Relaxed structures from a DFT study of these cases:
- interstitial B in Ti2AlC (P63/mmc)
- a neutral Al vacancy in Ti2AlC (P63/mmc)
- B trapped at a vacancy of Al in Ti2AlC (P63/mmc)
- a neutral C vacancy in Ti2AlC (P63/mmc)
- B trapped at a vacancy of C in Ti2AlC (P63/mmc)
- a neutral Ti vacancy in Ti2AlC (P63/mmc); reconstructed, with one Al atom moved from its own site to a site of Ti
- B trapped at a vacancy of Ti in Ti2AlC (P63/mmc)
- B migration by the interstitial mechanism in Ti2AlC (P63/mmc)

They can include metastable forms, forms that only their symmetry keeps from distorting, and reference structures, such as a clean host or a free molecule. Many lattices were held, and may come from another functional. Learned potentials proposed many of the starting structures, and made any amorphous part.

A perfect crystal (Ti2AlC), loosely relaxed in PBEsol with the lattice free:
{"group": "P6_3/mmc", "cell": {"a": 3.038, "c": 13.641}, "sites": [["Al", "2d", "1/3", "2/3", 0.75], ["C", "2a", 0, 0, 0], ["Ti", "4f", "1/3", "2/3", 0.0834]]}

A perfect crystal (Ti2AlC), loosely relaxed in RPBE with the lattice free:
{"group": "P6_3/mmc", "cell": {"a": 3.086, "c": 13.833}, "sites": [["Al", "2d", "1/3", "2/3", 0.75], ["C", "2a", 0, 0, 0], ["Ti", "4f", "1/3", "2/3", 0.0832]]}

A perfect crystal (Ti2AlC), loosely relaxed in r2SCAN+rVV10 with the lattice free:
{"group": "P6_3/mmc", "cell": {"a": 3.051, "c": 13.688}, "sites": [["Al", "2d", "1/3", "2/3", 0.75], ["C", "2a", 0, 0, 0], ["Ti", "4f", "1/3", "2/3", 0.084]]}

A perfect crystal (Ti2AlC), loosely relaxed in r2SCAN with the lattice free:
{"group": "P6_3/mmc", "cell": {"a": 3.057, "c": 13.709}, "sites": [["Al", "2d", "1/3", "2/3", 0.75], ["C", "2a", 0, 0, 0], ["Ti", "4f", "1/3", "2/3", 0.0839]]}

A supercell (32 Al, 1 B, 32 C and 64 Ti atoms), relaxed in r2SCAN:
129
Lattice="6.1131 -10.5883 0 -6.1131 -10.5883 0 0 0 -13.7095" pbc="T T T"
C 0 -15.877 -13.679
C -1.523 -13.239 -13.68
C 1.523 -13.239 -13.68
C 0 -10.588 -13.702
C -3.055 -5.296 -13.704
C 3.055 -5.296 -13.704
Ti 0 -19.424 -12.597
Ti -1.535 -16.774 -12.552
Ti 1.535 -16.774 -12.552
Ti -3.068 -14.12 -12.551
Ti 3.068 -14.12 -12.551
Ti -4.595 -11.466 -12.597
Ti -1.533 -11.462 -12.551
Ti 1.533 -11.462 -12.55
Ti 4.595 -11.466 -12.597
Ti -3.07 -8.833 -12.584
Ti 0 -8.822 -12.562
Ti 3.071 -8.833 -12.583
Ti -1.526 -6.178 -12.563
Ti 1.526 -6.178 -12.563
Ti 0 -3.514 -12.584
Ti 0 -14.117 -12.532
Al 0 -17.673 -10.281
Al -1.544 -15.006 -10.281
Al 1.545 -15.006 -10.281
Al -3.082 -12.338 -10.281
Al 0 -12.336 -10.281
Al 3.082 -12.338 -10.281
Al -4.59 -9.71 -10.281
Al -1.54 -9.691 -10.281
Al 1.54 -9.691 -10.281
Al 4.591 -9.71 -10.281
Al -3.049 -7.072 -10.281
Al 0 -7.055 -10.281
Al 3.049 -7.072 -10.281
Al -1.508 -4.409 -10.281
Al 1.509 -4.409 -10.281
Al 0 -1.757 -10.281
Ti 0 -19.424 -7.966
Ti -1.535 -16.774 -8.011
Ti 1.535 -16.774 -8.011
Ti -3.068 -14.12 -8.011
Ti 0 -14.117 -8.031
Ti 3.068 -14.119 -8.011
Ti -4.595 -11.466 -7.966
Ti -1.533 -11.462 -8.012
Ti 1.533 -11.462 -8.012
Ti 4.595 -11.466 -7.966
Ti -3.07 -8.832 -7.979
Ti 0 -8.822 -8
Ti 3.07 -8.832 -7.979
Ti -1.526 -6.178 -8
Ti 1.526 -6.178 -8
Ti 0 -3.514 -7.979
C 0 -15.877 -6.883
C -1.523 -13.239 -6.883
C 1.523 -13.239 -6.883
C 0 -10.587 -6.86
C -3.055 -5.295 -6.858
C 3.055 -5.296 -6.858
C -3.065 -10.587 -6.832
C 3.065 -10.587 -6.832
C -4.588 -7.95 -6.832
C -1.531 -7.943 -6.848
C 1.531 -7.943 -6.848
C 4.588 -7.95 -6.832
C 0 -5.291 -6.848
C -1.522 -2.64 -6.83
C 1.523 -2.64 -6.83
C 0 -0.001 -6.808
Ti 0 -17.608 -5.723
Ti -1.524 -14.998 -5.721
Ti 1.524 -14.998 -5.721
Ti -3.022 -12.372 -5.724
Ti 0 -12.358 -5.721
Ti 3.022 -12.372 -5.724
Ti -1.528 -9.712 -5.697
Ti 1.528 -9.712 -5.697
Ti -3.063 -7.057 -5.696
Ti 0 -7.058 -5.697
Ti 3.063 -7.057 -5.695
Ti -1.534 -4.408 -5.696
Ti 1.534 -4.408 -5.696
Ti -4.606 -9.718 -5.608
Ti 4.606 -9.718 -5.607
Ti 0 -1.739 -5.603
Al 0 -19.059 -3.427
Al -1.545 -16.714 -3.427
Al 1.545 -16.714 -3.427
Al -3.017 -14.16 -3.427
Al 3.017 -14.16 -3.426
Al 0 -14.121 -3.426
Al -4.269 -11.642 -3.427
Al 4.269 -11.642 -3.427
Al -1.467 -11.486 -3.427
Al 1.467 -11.486 -3.426
Al -2.927 -8.759 -3.427
Al 0 -8.834 -3.427
Al 2.928 -8.76 -3.426
Al -1.533 -6.179 -3.427
Al 1.533 -6.179 -3.427
Al 0 -3.685 -3.426
B 0 -0.009 -3.425
Ti -4.606 -9.719 -1.247
Ti -1.528 -9.713 -1.156
Ti 1.528 -9.713 -1.156
Ti 4.606 -9.719 -1.246
Ti -3.063 -7.057 -1.158
Ti 0 -7.058 -1.156
Ti 3.063 -7.057 -1.158
Ti -1.533 -4.408 -1.157
Ti 1.534 -4.408 -1.157
Ti 0 -1.739 -1.25
Ti 0 -17.608 -1.13
Ti -1.524 -14.998 -1.133
Ti 1.524 -14.998 -1.133
Ti -3.022 -12.373 -1.129
Ti 0 -12.358 -1.133
Ti 3.022 -12.373 -1.129
C -3.065 -10.587 -0.022
C 3.065 -10.587 -0.021
C -4.588 -7.95 -0.022
C 4.589 -7.95 -0.022
C -1.531 -7.943 -0.005
C 1.531 -7.943 -0.005
C 0 -5.291 -0.005
C -1.522 -2.64 -0.023
C 1.523 -2.64 -0.023
C 0 -0.002 -0.045

A supercell (31 Al, 32 C and 64 Ti atoms), relaxed in r2SCAN:
127
Lattice="6.1131 -10.5883 0 -6.1131 -10.5883 0 0 0 -13.7095" pbc="T T T"
C -0.001 -15.884 -13.702
C -0.001 -10.589 -13.704
C -4.586 -7.942 -13.702
C 4.585 -7.942 -13.702
Ti -0.001 -19.418 -12.555
Ti -1.533 -16.764 -12.555
Ti 1.532 -16.764 -12.555
Ti -3.063 -14.113 -12.567
Ti -0.001 -14.117 -12.554
Ti 3.062 -14.113 -12.567
Ti -4.584 -11.48 -12.567
Ti -1.531 -11.474 -12.557
Ti 1.53 -11.474 -12.557
Ti 4.583 -11.48 -12.567
Ti -3.056 -8.826 -12.554
Ti 0 -8.822 -12.557
Ti 3.055 -8.826 -12.554
Ti -1.522 -6.175 -12.567
Ti 1.52 -6.175 -12.567
Ti -0.001 -3.53 -12.6
Al -0.001 -17.648 -10.282
Al -1.54 -14.993 -10.282
Al 1.539 -14.993 -10.282
Al -3.062 -12.356 -10.282
Al -0.001 -12.351 -10.282
Al 3.061 -12.356 -10.282
Al -4.586 -9.719 -10.282
Al -1.527 -9.707 -10.282
Al 1.526 -9.707 -10.282
Al 4.585 -9.719 -10.282
Al -3.047 -7.052 -10.282
Al 0 -7.053 -10.282
Al 3.046 -7.052 -10.282
Al -1.516 -4.404 -10.282
Al 1.515 -4.404 -10.282
Al 0 -1.778 -10.282
Ti 0 -19.418 -8.009
Ti -1.533 -16.764 -8.009
Ti 1.532 -16.764 -8.009
Ti -3.063 -14.113 -7.997
Ti 0 -14.118 -8.01
Ti 3.062 -14.114 -7.997
Ti -4.584 -11.48 -7.997
Ti -1.531 -11.474 -8.007
Ti 1.53 -11.474 -8.007
Ti 4.583 -11.48 -7.997
Ti -3.056 -8.826 -8.01
Ti -0.001 -8.823 -8.007
Ti 3.055 -8.826 -8.01
Ti -1.521 -6.175 -7.997
Ti 1.52 -6.175 -7.997
Ti 0 -3.53 -7.964
C 0 -15.885 -6.862
C -1.528 -13.236 -6.855
C 1.527 -13.236 -6.855
C -3.056 -10.588 -6.856
C 0 -10.589 -6.86
C 3.055 -10.588 -6.856
C -4.586 -7.942 -6.862
C -1.529 -7.943 -6.856
C 1.528 -7.943 -6.856
C 4.585 -7.942 -6.862
C -3.056 -5.295 -6.848
C 0 -5.293 -6.812
C 3.055 -5.295 -6.848
C -1.527 -2.649 -6.813
C 1.526 -2.649 -6.812
C -0.001 -0.002 -6.849
Ti -0.001 -17.649 -5.712
Ti -1.519 -14.999 -5.707
Ti 1.518 -14.999 -5.707
Ti -3.049 -12.348 -5.693
Ti 0 -12.35 -5.708
Ti 3.048 -12.348 -5.693
Ti -4.579 -9.7 -5.705
Ti -1.526 -9.708 -5.708
Ti 1.525 -9.708 -5.708
Ti 4.578 -9.7 -5.705
Ti -3.059 -7.069 -5.705
Ti 0 -7.069 -5.692
Ti 3.058 -7.069 -5.705
Ti -1.566 -4.435 -5.692
Ti 1.565 -4.434 -5.692
Ti -0.001 -1.722 -5.692
Al -0.001 -19.404 -3.427
Al -1.519 -16.778 -3.427
Al 1.517 -16.778 -3.427
Al -3.024 -14.13 -3.427
Al -0.001 -14.118 -3.427
Al 3.024 -14.13 -3.428
Al -1.519 -11.462 -3.427
Al 1.518 -11.462 -3.427
Al -4.579 -11.441 -3.428
Al 4.578 -11.44 -3.428
Al -3.051 -8.83 -3.427
Al -0.001 -8.836 -3.427
Al 3.05 -8.83 -3.427
Al -1.552 -6.208 -3.427
Al 1.55 -6.207 -3.427
Ti -3.05 -12.348 -1.161
Ti 3.048 -12.348 -1.161
Ti -4.579 -9.7 -1.15
Ti 4.578 -9.7 -1.15
Ti -0.001 -7.069 -1.162
Ti -1.566 -4.434 -1.163
Ti 1.564 -4.434 -1.163
Ti -0.001 -1.722 -1.163
Ti -0.001 -17.649 -1.142
Ti -1.519 -14.999 -1.148
Ti 1.518 -14.999 -1.148
Ti -0.001 -12.35 -1.147
Ti -1.526 -9.708 -1.147
Ti 1.525 -9.708 -1.147
Ti -3.06 -7.069 -1.149
Ti 3.058 -7.069 -1.15
C -1.528 -13.236 0
C 1.527 -13.236 0
C -3.056 -10.588 0.001
C 3.055 -10.588 0.001
C -1.529 -7.943 0.001
C 1.527 -7.943 0.001
C -3.056 -5.295 -0.006
C -0.001 -5.293 -0.043
C 3.054 -5.295 -0.006
C -1.527 -2.649 -0.042
C 1.526 -2.649 -0.042
C -0.001 -0.002 -0.006

A supercell (31 Al, 1 B, 32 C and 64 Ti atoms), relaxed in r2SCAN:
128
Lattice="6.1131 -10.5883 0 -6.1131 -10.5883 0 0 0 -13.7095" pbc="T T T"
C -3.059 -10.585 -13.705
C 0 -10.589 -13.701
C 3.058 -10.585 -13.705
C -1.528 -7.94 -13.708
C 1.527 -7.94 -13.708
Ti 0 -19.415 -12.564
Ti -1.534 -16.758 -12.567
Ti 1.534 -16.758 -12.567
Ti -3.075 -14.12 -12.585
Ti 0 -14.119 -12.561
Ti 3.075 -14.12 -12.585
Ti -4.593 -11.481 -12.58
Ti -1.531 -11.473 -12.556
Ti 1.531 -11.473 -12.556
Ti 4.593 -11.481 -12.58
Ti -3.058 -8.82 -12.555
Ti 0 -8.822 -12.554
Ti 3.058 -8.821 -12.555
Ti -1.525 -6.164 -12.579
Ti 1.525 -6.164 -12.579
Ti 0 -3.527 -12.602
Al 0 -17.639 -10.281
Al -1.544 -14.991 -10.281
Al 1.544 -14.991 -10.281
Al -3.073 -12.364 -10.281
Al 0 -12.356 -10.281
Al 3.073 -12.364 -10.281
Al -4.59 -9.72 -10.281
Al -1.53 -9.702 -10.281
Al 1.53 -9.702 -10.281
Al 4.59 -9.72 -10.281
Al -3.048 -7.043 -10.281
Al 0 -7.042 -10.281
Al 3.048 -7.043 -10.281
Al -1.515 -4.401 -10.281
Al 1.515 -4.401 -10.281
Al 0 -1.778 -10.281
Ti 0 -19.416 -7.998
Ti -1.534 -16.758 -7.995
Ti 1.535 -16.758 -7.994
Ti -3.075 -14.12 -7.976
Ti 0 -14.119 -8.001
Ti 3.075 -14.12 -7.976
Ti -4.593 -11.481 -7.982
Ti -1.531 -11.473 -8.006
Ti 1.531 -11.473 -8.006
Ti 4.593 -11.481 -7.982
Ti -3.057 -8.821 -8.007
Ti 0 -8.822 -8.008
Ti 3.058 -8.821 -8.007
Ti -1.525 -6.164 -7.982
Ti 1.525 -6.164 -7.982
Ti 0 -3.527 -7.96
C -1.529 -18.525 -6.852
C 1.53 -18.524 -6.852
C -1.531 -13.237 -6.851
C 1.532 -13.237 -6.851
C -3.058 -10.585 -6.856
C 0 -10.589 -6.861
C 3.059 -10.585 -6.856
C -1.527 -7.94 -6.854
C 1.528 -7.94 -6.854
C 0 -15.879 -6.847
C -3.044 -5.288 -6.824
C 0 -5.292 -6.818
C 3.044 -5.288 -6.825
C -1.522 -2.651 -6.796
C 1.522 -2.651 -6.796
C 0 -0.01 -6.828
Ti 0 -17.642 -5.699
Ti -1.533 -14.998 -5.693
Ti 1.533 -14.998 -5.693
Ti 0 -12.351 -5.704
Ti -3.047 -12.341 -5.693
Ti 3.047 -12.341 -5.693
Ti -4.581 -9.698 -5.7
Ti -1.527 -9.707 -5.707
Ti 1.528 -9.707 -5.707
Ti 4.581 -9.698 -5.7
Ti -3.051 -7.059 -5.694
Ti 0 -7.072 -5.695
Ti 3.051 -7.059 -5.694
Ti -1.495 -4.412 -5.614
Ti 1.496 -4.413 -5.615
Ti 0 -1.767 -5.643
Al 0 -19.399 -3.426
Al -1.533 -16.761 -3.426
Al 1.533 -16.762 -3.426
Al -3.017 -14.063 -3.426
Al 0 -14.124 -3.426
Al 3.014 -14.064 -3.426
Al -1.499 -11.454 -3.426
Al 1.5 -11.454 -3.426
Al -4.54 -11.409 -3.426
Al 4.541 -11.41 -3.426
Al -3.058 -8.842 -3.426
Al 0 -8.827 -3.426
Al 3.058 -8.842 -3.426
Al -1.518 -6.184 -3.426
Al 1.52 -6.186 -3.426
B -0.004 -4.186 -3.426
Ti 0 -17.642 -1.153
Ti -1.533 -14.998 -1.159
Ti 1.533 -14.998 -1.159
Ti -3.047 -12.341 -1.159
Ti 3.047 -12.341 -1.159
Ti -4.581 -9.698 -1.152
Ti 4.581 -9.698 -1.152
Ti -3.051 -7.059 -1.158
Ti 0 -7.071 -1.157
Ti 3.051 -7.059 -1.158
Ti -1.496 -4.412 -1.238
Ti 1.496 -4.413 -1.237
Ti 0 -1.766 -1.209
Ti 0 -12.351 -1.149
Ti -1.528 -9.707 -1.145
Ti 1.528 -9.707 -1.145
C -1.522 -2.651 -0.057
C 1.522 -2.651 -0.057
C -1.53 -18.524 0
C 1.529 -18.524 0
C 0 -15.879 -0.005
C -1.531 -13.237 -0.001
C 1.531 -13.237 -0.001
C -3.044 -5.288 -0.028
C 0 -5.292 -0.034
C 3.044 -5.288 -0.028
C 0 -0.01 -0.025

A supercell (32 Al, 31 C and 64 Ti atoms), relaxed in r2SCAN:
127
Lattice="6.1131 -10.5883 0 -6.1131 -10.5883 0 0 0 -13.7095" pbc="T T T"
C -1.527 -7.94 -13.707
C 1.527 -7.94 -13.707
C 0 -5.294 -13.707
Ti -1.525 -16.775 -12.562
Ti 1.525 -16.775 -12.562
Ti -3.062 -14.108 -12.561
Ti 0 -14.118 -12.564
Ti 3.062 -14.108 -12.561
Ti -1.539 -11.469 -12.561
Ti 1.538 -11.469 -12.561
Ti -3.068 -8.831 -12.558
Ti 0 -8.828 -12.56
Ti 3.068 -8.831 -12.557
Ti -1.532 -6.175 -12.56
Ti 1.532 -6.175 -12.56
Ti 0 -3.514 -12.559
Ti 0 -19.377 -12.527
Ti -4.552 -11.488 -12.528
Ti 4.552 -11.487 -12.528
Al 0 -17.649 -10.281
Al -1.533 -15 -10.284
Al 1.533 -15 -10.284
Al -3.059 -12.349 -10.281
Al 0 -12.347 -10.285
Al 3.059 -12.349 -10.281
Al -4.588 -9.707 -10.28
Al -1.53 -9.704 -10.284
Al 1.53 -9.704 -10.284
Al 4.588 -9.707 -10.28
Al -3.058 -7.059 -10.284
Al 0 -7.059 -10.283
Al 3.058 -7.059 -10.284
Al -1.526 -4.406 -10.284
Al 1.527 -4.406 -10.284
Al 0 -1.758 -10.28
Ti 0 -19.412 -8.007
Ti -1.528 -16.765 -8.006
Ti 1.529 -16.765 -8.006
Ti -3.057 -14.118 -8.006
Ti 0 -14.118 -8.008
Ti 3.057 -14.118 -8.006
Ti -4.585 -11.47 -8.007
Ti -1.528 -11.47 -8.006
Ti 1.528 -11.47 -8.006
Ti 4.586 -11.47 -8.007
Ti -3.057 -8.824 -8.005
Ti 0 -8.823 -8.005
Ti 3.057 -8.824 -8.004
Ti -1.528 -6.177 -8.005
Ti 1.528 -6.177 -8.005
Ti 0 -3.529 -8.004
C 0 -15.882 -6.856
C -1.528 -13.235 -6.856
C 1.528 -13.235 -6.856
C -3.057 -10.588 -6.855
C 0 -10.588 -6.855
C 3.057 -10.588 -6.855
C -4.585 -7.941 -6.855
C -1.528 -7.941 -6.854
C 1.528 -7.941 -6.854
C 4.585 -7.941 -6.855
C -3.056 -5.294 -6.855
C 0 -5.294 -6.854
C 3.057 -5.294 -6.855
C -1.528 -2.646 -6.855
C 1.528 -2.646 -6.855
C 0 0 -6.855
Ti 0 -17.647 -5.706
Ti -1.528 -14.999 -5.705
Ti 1.528 -14.999 -5.705
Ti -3.057 -12.352 -5.706
Ti 0 -12.353 -5.705
Ti 3.057 -12.352 -5.706
Ti -4.585 -9.706 -5.703
Ti -1.528 -9.706 -5.704
Ti 1.528 -9.706 -5.704
Ti 4.586 -9.706 -5.703
Ti -3.057 -7.058 -5.704
Ti 0 -7.058 -5.702
Ti 3.057 -7.058 -5.704
Ti -1.528 -4.411 -5.704
Ti 1.529 -4.411 -5.704
Ti 0 -1.763 -5.703
Al 0 -19.418 -3.43
Al -1.527 -16.77 -3.426
Al 1.527 -16.77 -3.426
Al -3.058 -14.116 -3.426
Al 0 -14.117 -3.428
Al 3.058 -14.116 -3.426
Al -4.588 -11.468 -3.43
Al -1.53 -11.471 -3.426
Al 1.53 -11.471 -3.426
Al 4.588 -11.468 -3.431
Al -3.059 -8.827 -3.429
Al 0 -8.829 -3.425
Al 3.059 -8.827 -3.43
Al -1.532 -6.176 -3.426
Al 1.533 -6.176 -3.426
Al 0 -3.527 -3.429
Ti 0 -17.662 -1.152
Ti -3.068 -12.345 -1.153
Ti 0 -12.348 -1.151
Ti 3.068 -12.345 -1.153
Ti -4.552 -9.688 -1.183
Ti 4.552 -9.688 -1.183
Ti 0 -1.798 -1.184
Ti -1.532 -15.001 -1.15
Ti 1.532 -15.001 -1.15
Ti -1.539 -9.707 -1.149
Ti 1.539 -9.707 -1.149
Ti -3.062 -7.068 -1.149
Ti 0 -7.058 -1.147
Ti 3.062 -7.068 -1.149
Ti -1.525 -4.401 -1.149
Ti 1.525 -4.401 -1.149
C 0 -15.882 -0.003
C -1.527 -13.236 -0.003
C 1.527 -13.236 -0.003
C -3.072 -10.588 -0.001
C 0 -10.588 0
C 3.072 -10.588 0
C -4.593 -7.955 0
C 4.592 -7.955 0
C -3.057 -5.294 0
C 3.057 -5.294 -0.001
C -1.52 -2.632 -0.001
C 1.52 -2.632 -0.001

A supercell (32 Al, 1 B, 31 C and 64 Ti atoms), relaxed in r2SCAN:
128
Lattice="6.1131 -10.5883 0 -6.1131 -10.5883 0 0 0 -13.7095" pbc="T T T"
C -1.525 -7.94 -13.707
C 1.526 -7.94 -13.707
C 0.001 -5.297 -13.707
Ti -1.529 -16.76 -12.559
Ti 1.53 -16.76 -12.559
Ti -3.052 -14.12 -12.559
Ti 0.001 -14.117 -12.56
Ti 3.053 -14.12 -12.559
Ti -1.524 -11.472 -12.559
Ti 1.525 -11.472 -12.559
Ti -3.056 -8.824 -12.56
Ti 0.001 -8.825 -12.557
Ti 3.057 -8.824 -12.56
Ti -1.528 -6.177 -12.556
Ti 1.53 -6.177 -12.556
Ti 0.001 -3.53 -12.559
Ti 0.001 -19.37 -12.539
Ti -4.547 -11.492 -12.539
Ti 4.548 -11.492 -12.539
Al 0 -17.634 -10.275
Al -1.526 -14.998 -10.28
Al 1.527 -14.998 -10.28
Al -3.045 -12.359 -10.275
Al 0.001 -12.354 -10.281
Al 3.046 -12.359 -10.275
Al -4.582 -9.704 -10.277
Al -1.532 -9.706 -10.283
Al 1.534 -9.706 -10.283
Al 4.583 -9.703 -10.277
Al -3.06 -7.061 -10.282
Al 0.001 -7.058 -10.281
Al 3.061 -7.061 -10.282
Al -1.527 -4.406 -10.282
Al 1.528 -4.406 -10.283
Al 0.001 -1.767 -10.277
Ti 0.001 -19.412 -8.007
Ti -1.528 -16.764 -8.004
Ti 1.529 -16.764 -8.004
Ti -3.055 -14.118 -8.004
Ti 0.001 -14.118 -8.004
Ti 3.057 -14.118 -8.004
Ti -4.584 -11.471 -8.007
Ti -1.527 -11.471 -8.004
Ti 1.528 -11.471 -8.004
Ti 4.585 -11.471 -8.007
Ti -3.056 -8.824 -8.004
Ti 0.001 -8.824 -8.007
Ti 3.057 -8.824 -8.004
Ti -1.528 -6.176 -8.007
Ti 1.53 -6.176 -8.007
Ti 0.001 -3.53 -8.004
C 0 -15.882 -6.853
C -1.527 -13.236 -6.853
C 1.528 -13.236 -6.853
C -3.056 -10.588 -6.855
C 0.001 -10.588 -6.855
C 3.057 -10.588 -6.855
C -4.584 -7.941 -6.855
C -1.527 -7.941 -6.856
C 1.528 -7.941 -6.856
C 4.585 -7.941 -6.855
C -3.056 -5.294 -6.855
C 0.001 -5.295 -6.856
C 3.057 -5.294 -6.855
C -1.528 -2.647 -6.855
C 1.529 -2.647 -6.855
C 0.001 0 -6.855
Ti 0.001 -17.647 -5.705
Ti -1.528 -15 -5.703
Ti 1.53 -15 -5.703
Ti -3.056 -12.353 -5.705
Ti 0.001 -12.352 -5.703
Ti 3.057 -12.353 -5.705
Ti -4.584 -9.706 -5.703
Ti -1.527 -9.705 -5.705
Ti 1.528 -9.705 -5.705
Ti 4.585 -9.706 -5.703
Ti -3.055 -7.058 -5.705
Ti 0.001 -7.059 -5.705
Ti 3.057 -7.058 -5.705
Ti -1.528 -4.412 -5.705
Ti 1.529 -4.412 -5.705
Ti 0 -1.765 -5.703
Al 0.001 -19.41 -3.432
Al -1.527 -16.77 -3.427
Al 1.528 -16.77 -3.427
Al -3.06 -14.116 -3.427
Al 0.001 -14.118 -3.428
Al 3.061 -14.116 -3.427
Al -4.582 -11.473 -3.432
Al -1.532 -11.47 -3.427
Al 1.534 -11.47 -3.427
Al 4.583 -11.473 -3.432
Al -3.045 -8.818 -3.435
Al 0.001 -8.823 -3.429
Al 3.046 -8.818 -3.435
Al -1.526 -6.178 -3.429
Al 1.528 -6.178 -3.429
Al 0.001 -3.543 -3.435
Ti 0.001 -17.646 -1.15
Ti -1.528 -14.999 -1.153
Ti 1.53 -14.999 -1.153
Ti 0.001 -12.351 -1.153
Ti -4.547 -9.684 -1.17
Ti -1.524 -9.704 -1.15
Ti 1.525 -9.704 -1.15
Ti 4.548 -9.684 -1.17
Ti -3.052 -7.056 -1.15
Ti 3.053 -7.056 -1.151
Ti -1.529 -4.416 -1.15
Ti 1.53 -4.416 -1.15
Ti 0.001 -1.807 -1.171
Ti -3.055 -12.353 -1.15
Ti 3.057 -12.353 -1.15
Ti 0.001 -7.059 -1.15
C 0.001 -15.88 -0.002
C -1.525 -13.236 -0.002
C 1.527 -13.236 -0.002
C -3.045 -10.588 0
C 0.001 -10.588 0
C 3.046 -10.588 0
C -4.579 -7.931 0
C 4.58 -7.931 0
C -3.056 -5.294 0
C 3.057 -5.294 0
C -1.533 -2.657 0
C 1.534 -2.657 0
B 0.001 0 -0.001

A supercell (32 Al, 32 C and 63 Ti atoms), relaxed in r2SCAN:
127
Lattice="6.1131 -10.5883 0 -6.1131 -10.5883 0 0 0 -13.7095" pbc="T T T"
C 0.001 -21.15 -13.703
Ti 0.001 -19.402 -12.56
Ti -1.53 -16.768 -12.575
Ti 1.532 -16.768 -12.575
Ti -3.049 -14.126 -12.582
Ti 0.001 -14.127 -12.576
Ti 3.051 -14.126 -12.582
Ti -4.592 -11.493 -12.582
Ti -1.531 -11.483 -12.578
Ti 1.533 -11.483 -12.578
Ti 4.595 -11.494 -12.582
Ti -3.052 -8.835 -12.574
Ti 0.001 -8.832 -12.576
Ti 3.055 -8.835 -12.574
Ti -1.518 -6.186 -12.589
Ti 1.52 -6.186 -12.589
Ti 0.001 -3.527 -12.623
Al 0.001 -17.651 -10.297
Al -1.533 -15.009 -10.301
Al 1.535 -15.009 -10.301
Al -3.062 -12.37 -10.303
Al 0.001 -12.366 -10.304
Al 3.065 -12.37 -10.303
Al -4.586 -9.731 -10.3
Al -1.527 -9.721 -10.302
Al 1.529 -9.721 -10.302
Al 4.588 -9.731 -10.3
Al -3.047 -7.067 -10.303
Al 0.001 -7.067 -10.303
Al 3.05 -7.067 -10.303
Al -1.514 -4.415 -10.305
Al 1.517 -4.415 -10.305
Al 0.001 -1.794 -10.303
Ti 0.001 -19.435 -8.025
Ti -1.531 -16.782 -8.026
Ti 1.533 -16.782 -8.026
Ti -3.059 -14.13 -8.02
Ti 0.001 -14.133 -8.029
Ti 3.062 -14.13 -8.02
Ti -4.581 -11.495 -8.017
Ti -1.531 -11.489 -8.023
Ti 1.533 -11.489 -8.023
Ti 4.584 -11.495 -8.017
Ti -3.056 -8.844 -8.024
Ti 0.001 -8.839 -8.023
Ti 3.059 -8.844 -8.024
Ti -1.52 -6.192 -8.018
Ti 1.523 -6.192 -8.018
Ti 0.001 -3.548 -7.993
C 0.001 -15.902 -6.881
C -1.527 -13.252 -6.875
C 1.529 -13.252 -6.875
C -3.056 -10.606 -6.871
C 0.001 -10.605 -6.877
C 3.059 -10.606 -6.871
C -4.585 -7.961 -6.877
C -1.527 -7.96 -6.874
C 1.53 -7.96 -6.874
C 4.587 -7.961 -6.877
C -3.053 -5.312 -6.87
C 3.056 -5.312 -6.87
C 0.001 -0.021 -6.866
C 0.001 -5.31 -6.837
C -1.526 -2.668 -6.841
C 1.529 -2.668 -6.841
Ti 0.001 -17.667 -5.728
Ti -1.517 -15.017 -5.728
Ti 1.52 -15.017 -5.728
Ti -3.051 -12.37 -5.71
Ti 0.001 -12.368 -5.727
Ti 3.053 -12.37 -5.71
Ti -4.581 -9.72 -5.713
Ti -1.526 -9.726 -5.721
Ti 1.528 -9.726 -5.721
Ti 4.583 -9.719 -5.713
Ti -3.058 -7.085 -5.725
Ti 0.001 -7.084 -5.712
Ti 3.061 -7.085 -5.725
Ti -1.562 -4.45 -5.716
Ti 1.564 -4.45 -5.716
Ti 0.001 -1.747 -5.728
Al -3.01 -14.153 -3.45
Al 3.012 -14.153 -3.45
Al 0.001 -19.402 -3.44
Al -1.515 -16.788 -3.446
Al 1.518 -16.788 -3.446
Al 0.001 -14.137 -3.447
Al -4.542 -11.455 -3.443
Al -1.506 -11.476 -3.444
Al 1.508 -11.476 -3.444
Al 4.545 -11.455 -3.444
Al -3.043 -8.834 -3.443
Al 0.001 -8.847 -3.443
Al 3.045 -8.834 -3.443
Al -1.549 -6.219 -3.45
Al 1.551 -6.219 -3.45
Ti 0.001 -17.649 -1.161
Ti -1.515 -15.01 -1.168
Ti 1.517 -15.01 -1.168
Ti -3.066 -12.359 -1.18
Ti 0.001 -12.361 -1.168
Ti 3.069 -12.36 -1.18
Ti -4.585 -9.71 -1.166
Ti -1.523 -9.717 -1.163
Ti 1.526 -9.717 -1.163
Ti 4.588 -9.71 -1.166
Ti -3.059 -7.077 -1.169
Ti 0.001 -7.077 -1.18
Ti 3.061 -7.077 -1.169
Ti -1.564 -4.443 -1.183
Ti 1.567 -4.443 -1.182
Al 0.001 -1.673 -1.118
C 0.001 -5.29 -0.065
C -1.525 -2.667 -0.054
C 1.528 -2.667 -0.054
C 0.001 -15.892 -0.011
C -1.532 -13.243 -0.022
C 1.535 -13.243 -0.022
C -3.066 -10.603 -0.018
C 0.001 -10.601 -0.014
C 3.068 -10.603 -0.018
C -4.584 -7.952 -0.011
C -1.528 -7.952 -0.018
C 1.531 -7.952 -0.018
C 4.587 -7.952 -0.011
C -3.051 -5.3 -0.028
C 3.054 -5.3 -0.027
